Relaxed surfaces of KNaMg3O4 (P-1)

Miller indices refer to the conventional cell with roughly a = 6.2 Å, b = 6.9 Å, c = 8.3 Å, alpha = 90.0°, beta = 131.7°, gamma = 73.8°. A slab's termination, or an adsorbate's site, needn't be the most stable one. Unless it was free, the lattice is the bulk crystal's, which may come from another functional.

A (10-1) slab (8 K, 24 Mg, 8 Na and 32 O atoms), relaxed in r2SCAN:
72
Lattice="6.975 0 0 -3.4801 11.8663 0 0 0 27.3301" pbc="T T F"
K 6.031 2.51 7.977
K 1.103 8.539 7.964
Na 4.433 5.71 8.763
O -0.633 6.769 8.84
Na 2.742 11.455 8.82
O 0.997 0.83 8.892
O 4.337 0.63 8.961
O 2.484 6.54 9.078
Mg -0.865 11.739 9.117
Mg 0.843 5.683 9.245
O 4.484 3.808 9.962
O 2.649 9.699 10.031
O 0.847 3.983 10.134
O -0.844 9.991 10.051
Mg 4.361 1.879 10.426
Mg 0.953 1.964 10.439
Mg -0.856 7.92 10.37
Mg 2.652 7.788 10.51
Mg 2.759 4.079 10.959
Mg -2.634 9.937 10.984
Mg 0.966 9.992 11.041
Mg -0.907 3.958 11.076
O 6.151 1.921 11.449
O 2.658 2.112 11.384
O 0.846 8.029 11.36
O 4.437 7.874 11.478
O -2.731 11.032 12.528
Na 2.633 0.29 12.587
Mg 6.173 0.3 12.643
O -0.999 5.067 12.597
Na 0.876 6.212 12.557
O 2.832 5.102 12.663
Mg 4.452 6.235 12.673
O 1.08 11.014 12.714
K 4.4 2.941 13.661
K 0.944 2.979 13.672
K -0.793 8.876 13.658
K 2.725 8.914 13.669
O 6.046 0.841 14.616
Mg 2.674 5.62 14.657
O 1.15 6.789 14.733
O 4.294 6.753 14.667
Na -2.482 11.565 14.743
Mg 0.953 11.555 14.687
O 2.882 0.824 14.802
Na -0.725 5.643 14.773
O 2.689 3.981 15.852
O -2.507 9.743 15.947
O 0.974 9.934 15.881
O -0.695 3.826 15.97
Mg 2.785 1.918 16.347
Mg 6.16 1.864 16.289
Mg 1.058 7.897 16.254
Mg 4.367 7.776 16.371
Mg 4.473 4.067 16.82
Mg -0.802 9.892 16.891
Mg 2.765 9.977 16.904
Mg 1.007 3.936 16.96
O -0.696 7.872 17.196
O 0.995 1.864 17.279
O 4.477 2.156 17.299
O 2.642 8.047 17.368
Mg -0.692 6.172 18.085
Mg 1.016 0.116 18.213
O 4.642 5.315 18.252
O -0.847 11.025 18.438
O 2.788 11.225 18.369
Na 4.383 0.401 18.51
O 0.783 5.086 18.491
Na 2.693 6.146 18.567
K -0.953 3.316 19.366
K 1.095 9.345 19.353

A (10-1) slab (4 K, 12 Mg, 4 Na and 16 O atoms), relaxed in r2SCAN with the first 14 atoms held:
36
Lattice="6.1831 0 0 1.9629 6.6931 0 0 0 26.3806" pbc="T T F"
Mg 2.103 0.286 11.015
Mg 3.067 3.74 11.06
O 4.907 3.124 11.4
O 6.093 6.432 11.399
O 1.039 0.477 12.566
Na 6.659 2.599 12.562
Mg 7.646 6.011 12.643
O 2.1 4.135 12.716
K 3.608 1.741 13.665
K 4.589 5.087 13.665
O 7.078 6.04 14.615
Mg 1.532 4.164 14.687
Na 0.556 0.882 14.768
O 6.177 3.004 14.764
K 4.298 3.361 7.91
K 5.461 6.568 7.918
O 5.618 1.271 8.856
O 6.64 4.288 8.904
Na 1.995 5.847 8.889
Mg 0.904 2.459 9.119
O 3.811 5.307 9.933
O 2.603 1.974 9.973
Mg 4.608 1.432 10.504
Mg 5.63 4.713 10.515
O 3.141 3.704 15.707
O 2.391 0.332 15.81
Mg 5.086 3.241 16.312
Mg 6.303 6.377 16.459
Mg 3.508 5.47 16.782
Mg 2.636 2.037 16.865
O 4.517 1.602 17.186
O 5.294 4.885 17.288
O 1.873 5.996 17.604
Mg 6.092 1.1 18.124
O 1.279 2.346 18.171
Na 6.994 4.399 18.651

A (101) slab (8 K, 24 Mg, 8 Na and 32 O atoms), relaxed in r2SCAN:
72
Lattice="6.975 0 0 1.8909 13.176 0 0 0 25.0017" pbc="T T F"
Na 2.749 12.455 7.582
Mg 4.317 3.199 8.127
Mg 6.28 12.539 8.087
Mg 0.947 3.278 8.187
O 2.661 4.214 8.155
O 1.071 1.409 8.307
O 4.224 1.279 8.366
O 6.089 4.016 8.494
K 1.07 6.672 8.505
K 4.41 6.663 8.476
O 7.897 11.802 8.643
O 6.231 8.962 8.682
O 2.729 9.06 8.719
O 4.609 11.956 8.8
Mg 7.943 9.898 8.932
Mg 4.506 9.957 8.971
Mg 2.56 0.812 9.295
Na 6.209 0.959 9.271
Na 2.657 4.457 10.389
Mg 6.151 4.494 10.426
Mg 6.172 8.446 10.603
Mg 2.777 8.539 10.66
O 6.039 6.49 10.786
O 2.888 6.652 10.907
O 4.507 9.479 10.928
O 7.932 9.362 11.121
K 2.68 11.809 11.088
O 2.636 1.133 11.271
O 0.762 3.877 11.329
K 6.194 11.765 11.258
O 6.153 1.061 11.43
O 4.554 4.03 11.501
Mg 0.869 2.021 11.707
Mg 4.449 2.075 11.68
Na 0.99 6.133 11.898
Mg 4.44 6.063 11.888
Na 4.456 9.631 13.103
Mg 7.982 9.7 13.114
Mg 6.082 0.513 13.321
Mg 2.686 0.567 13.295
O 7.868 11.734 13.5
O 4.377 1.527 13.571
O 0.919 1.455 13.731
K 6.227 3.999 13.744
O 4.684 11.887 13.673
K 2.767 3.955 13.914
O 4.49 6.402 13.88
O 0.939 6.285 14.074
O 2.558 9.112 14.094
O 6.382 9.274 14.216
Mg 2.67 7.225 14.342
Mg 6.25 7.318 14.399
Na 2.789 11.307 14.612
Mg 6.27 11.27 14.576
Na 4.322 1.628 15.731
Mg 0.996 1.776 15.707
Mg 0.941 5.807 16.03
Mg 4.479 5.866 16.07
O 0.838 3.808 16.201
O 2.718 6.704 16.283
O 6.19 6.802 16.32
O 4.524 3.962 16.358
K 4.377 9.092 16.497
K 8.011 9.101 16.526
O 6.332 11.748 16.507
O 6.306 1.309 16.636
O 2.484 1.179 16.695
O 2.786 11.55 16.847
Mg 4.499 12.486 16.815
Mg 6.141 3.225 16.915
Mg 8.105 12.565 16.875
Na 2.698 3.309 17.419

A (100) slab (6 K, 18 Mg, 6 Na and 24 O atoms), relaxed in r2SCAN with the first 20 atoms held:
54
Lattice="6.975 0 0 0.0754 8.3529 0 0 0 28.1007" pbc="T T F"
K 0.945 6.248 11.96
K 4.433 6.248 11.96
O 2.644 0.247 12.819
O 6.152 0.1 12.963
Na 2.628 3.564 13.07
Mg 6.179 3.631 13.119
Mg 0.866 0.904 13.531
Mg 4.451 0.969 13.529
O 0.75 2.76 13.874
O 4.558 2.873 13.973
O 6.048 5.412 14.128
O 2.881 5.525 14.227
Mg 6.155 7.316 14.571
Mg 2.765 7.381 14.57
Na 1.003 4.721 15.03
Mg 4.427 4.654 14.982
O 4.454 8.185 15.137
O 0.987 8.038 15.282
K 2.686 2.037 16.14
K 6.173 2.037 16.14
K 2.574 2.656 7.824
O 4.38 4.441 8.723
O 0.988 4.597 8.773
Na 0.94 7.811 8.816
Mg 6.142 5.131 9.185
Mg 4.501 7.893 9.292
Mg 2.724 5.27 9.383
O 6.088 7.013 9.638
O 2.825 7.181 9.834
O 1.135 1.46 9.91
O 4.239 1.318 10.01
Mg 0.957 3.327 10.336
Mg 4.404 3.251 10.322
Mg 2.58 0.629 10.834
Na 6.262 0.785 10.854
O 2.7 4.056 10.967
O 6.154 3.892 11.111
O 4.428 4.373 16.989
O 0.902 4.208 17.149
Na 4.353 7.538 17.204
Mg 1.07 7.659 17.298
Mg 2.6 4.968 17.768
Mg 6.225 5.053 17.793
O 6.336 6.987 18.039
O 2.567 6.842 18.185
O 0.793 1.157 18.311
O 4.496 1.191 18.409
Mg 4.441 3.068 18.709
Mg 6.114 0.388 18.805
Mg 0.875 3.109 18.84
Na 2.647 0.504 19.298
O 2.711 3.686 19.317
O 6.079 3.856 19.376
K 4.203 5.574 20.35

A (010) slab (8 K, 24 Mg, 8 Na and 32 O atoms), relaxed in r2SCAN:
72
Lattice="8.3533 0 0 -0.0359 9.0853 0 0 0 28.3966" pbc="T T F"
K 6.267 2.055 8.069
O 2.829 3.752 8.453
O 7.006 8.598 8.554
Na 0.713 0.583 8.748
Mg 1.011 3.976 8.722
Na 4.515 5.11 8.759
Mg 5.175 8.341 8.79
O 4.1 0.748 9.308
O 8.177 5.37 9.323
O 0.084 2.532 9.665
Mg 7.886 7.266 9.73
Mg 3.636 2.6 9.762
O 4.305 6.994 9.805
O 5.385 3.587 10.279
O 1.216 8.249 10.382
Mg 7.286 4.025 10.456
Mg 3.131 8.5 10.477
K 2.061 5.584 11.036
K 6.243 0.943 11.155
Mg 0.929 2.353 11.503
O 2.826 2.855 11.579
Mg 5.147 6.896 11.586
O 7.028 7.414 11.59
Mg 4.605 3.711 12.112
O 8.154 3.806 12.224
Mg 0.419 8.271 12.169
O 4.005 8.361 12.267
O 0.192 1.037 12.929
O 4.353 5.556 12.917
Na 3.515 1.248 13.039
Na 7.704 5.786 13.026
O 5.468 2.44 13.293
O 1.288 6.968 13.316
Mg 7.335 2.668 13.571
Mg 3.147 7.227 13.586
K 1.998 4.092 14.136
K 6.158 8.619 14.26
Mg 0.856 0.958 14.826
Mg 5.008 5.484 14.81
O 2.723 1.185 15.103
O 6.868 5.742 15.081
Na 4.677 2.377 15.357
Na 0.451 6.924 15.37
O 7.999 2.589 15.468
O 3.803 7.155 15.48
O 4.15 4.349 16.13
Mg 7.736 4.44 16.228
O 0.001 8.905 16.173
Mg 3.551 9 16.284
O 5.366 0.771 16.817
O 1.127 5.296 16.806
Mg 3.008 5.814 16.811
Mg 7.262 1.272 16.894
K 1.948 2.683 17.241
K 6.095 7.127 17.36
Mg 5.025 4.211 17.92
Mg 0.87 8.686 17.94
O 6.939 4.462 18.014
O 2.807 0.039 18.118
Mg 4.555 1.026 18.635
O 3.85 5.717 18.591
O 8.107 1.093 18.732
Mg 0.269 5.445 18.667
O 4.091 2.877 19.088
O -0.021 7.341 19.074
Na 7.478 3.042 19.649
Mg 2.981 4.369 19.607
Na 3.641 7.6 19.637
Mg 7.145 8.735 19.674
O 1.15 4.112 19.843
O 5.327 8.958 19.943
K 1.925 1.571 20.328
